Relaxed crystal structures

KFeBr3 (Pnma), relaxed in r2SCAN+U+rVV10:
{"group": "Pnma", "cell": {"a": 9.164, "b": 4.026, "c": 14.756}, "sites": [["K", "4c", 0.0619, 0.25, 0.1727], ["Fe", "4c", 0.3368, 0.25, 0.9471], ["Br", "4c", 0.2224, 0.25, 0.7919], ["Br", "4c", 0.3276, 0.25, 0.507], ["Br", "4c", 0.4763, 0.25, 0.1021]]}

FeBr2F (C2/c), relaxed in r2SCAN+U+rVV10:
{"group": "I2/a", "cell": {"a": 7.659, "b": 6.882, "c": 6.891, "beta": 90.87}, "sites": [["Fe", "4a", 0, 0, 0], ["F", "4e", 0.25, 0.013, 0], ["Br", "8f", 0.9881, 0.3251, 0.175]]}

CuFeBr4 (P-42c), relaxed in r2SCAN+U+rVV10:
{"group": "P-42c", "cell": {"a": 5.592, "c": 10.649}, "sites": [["Cu", "2e", 0, 0, 0], ["Fe", "2b", 0.5, 0, 0.25], ["Br", "8n", 0.2569, 0.2532, 0.1249]]}

Fe2Br5F (C2/c), relaxed in r2SCAN+U+rVV10:
{"group": "C2/c", "cell": {"a": 10.908, "b": 7.407, "c": 11.303, "beta": 114.19}, "sites": [["Fe", "8f", 0.919, 0.8556, 0.0865], ["Br", "8f", 0.6893, 0.864, 0.0979], ["Br", "8f", 0.1343, 0.8582, 0.049], ["Br", "4e", 0, 0.596, 0.25], ["F", "4e", 0, -0.0081, 0.25]]}

FeBr2 (Pnnm), relaxed in r2SCAN+U+rVV10:
{"group": "Pnnm", "cell": {"a": 6.275, "b": 5.985, "c": 3.927}, "sites": [["Fe", "2a", 0, 0, 0], ["Br", "4g", 0.3312, 0.2681, 0]]}

MnFeBr4 (P21212), relaxed in r2SCAN+U+rVV10:
{"group": "P2_12_12", "cell": {"a": 6.437, "b": 6.081, "c": 7.835}, "sites": [["Fe", "2a", 0, 0, 0.1242], ["Mn", "2a", 0, 0, 0.6255], ["Br", "4c", 0.335, 0.2613, 0.1214], ["Br", "4c", 0.3395, 0.2651, 0.629]]}

FeCrBr4 (P21212), relaxed in r2SCAN+U+rVV10:
{"group": "P2_12_12", "cell": {"a": 6.728, "b": 6.154, "c": 7.421}, "sites": [["Fe", "2a", 0, 0, 0.1292], ["Cr", "2a", 0, 0, 0.6256], ["Br", "4c", 0.347, 0.2644, 0.1247], ["Br", "4c", 0.3526, 0.2647, 0.6219]]}

Fe2CrBr6 (Pnnm), relaxed in r2SCAN+U+rVV10:
{"group": "Pnnm", "cell": {"a": 6.663, "b": 6.127, "c": 11.177}, "sites": [["Cr", "2a", 0, 0, 0], ["Fe", "4e", 0, 0, 0.3357], ["Br", "4g", 0.3501, 0.262, 0], ["Br", "8h", 0.3466, 0.2639, 0.3338]]}

AgFeBr4 (P-42c), relaxed in r2SCAN+U+rVV10:
{"group": "P-42c", "cell": {"a": 6.477, "c": 9.007}, "sites": [["Ag", "2a", 0, 0, 0.25], ["Fe", "2b", 0.5, 0, 0.25], ["Br", "8n", 0.2891, 0.222, 0.1057]]}

CaFe2Br6 (Pnnm), relaxed in r2SCAN+U+rVV10:
{"group": "Pnnm", "cell": {"a": 6.514, "b": 6.194, "c": 12.006}, "sites": [["Ca", "2a", 0, 0, 0], ["Fe", "4e", 0, 0, 0.334], ["Br", "4g", 0.3514, 0.2741, 0], ["Br", "8h", 0.3292, 0.2506, 0.3227]]}

MgFe2Br6 (Pnnm), relaxed in r2SCAN+U+rVV10:
{"group": "Pnnm", "cell": {"a": 6.37, "b": 6.04, "c": 11.73}, "sites": [["Mg", "2a", 0, 0, 0], ["Fe", "4e", 0, 0, 0.3342], ["Br", "4g", 0.3368, 0.2684, 0], ["Br", "8h", 0.3338, 0.2646, 0.3322]]}
